Relaxed structures from a DFT study of a free-standing 0.72 nm thick (100) film of Cu (Fm-3m); 4 atomic layers

They can include metastable forms, forms that only their symmetry keeps from distorting, and reference structures, such as a clean host or a free molecule. Many lattices were held, and may come from another functional.

A film (4 Cu atoms), relaxed in r2SCAN:
4
Lattice="2.5284 0 0 0 2.5284 0 0 0 20.4" pbc="T T F"
Cu 1.264 1.264 7.547
Cu 0 0 9.291
Cu 1.264 1.264 11.109
Cu 0 0 12.853
